Relaxed crystal structures

MnFeO3 (P-1), relaxed in r2SCAN+U:
{"group": "P-1", "cell": {"a": 4.94, "b": 5.058, "c": 5.328, "alpha": 62.67, "beta": 89.31, "gamma": 63}, "sites": [["Mn", "2i", 0.1485, 0.2044, 0.4513], ["Fe", "2i", 0.3578, 0.7845, 0.0696], ["O", "2i", 0.0522, 0.0032, 0.2584], ["O", "2i", 0.2593, 0.2898, 0.7418], ["O", "2i", 0.419, 0.3254, 0.2353]]}
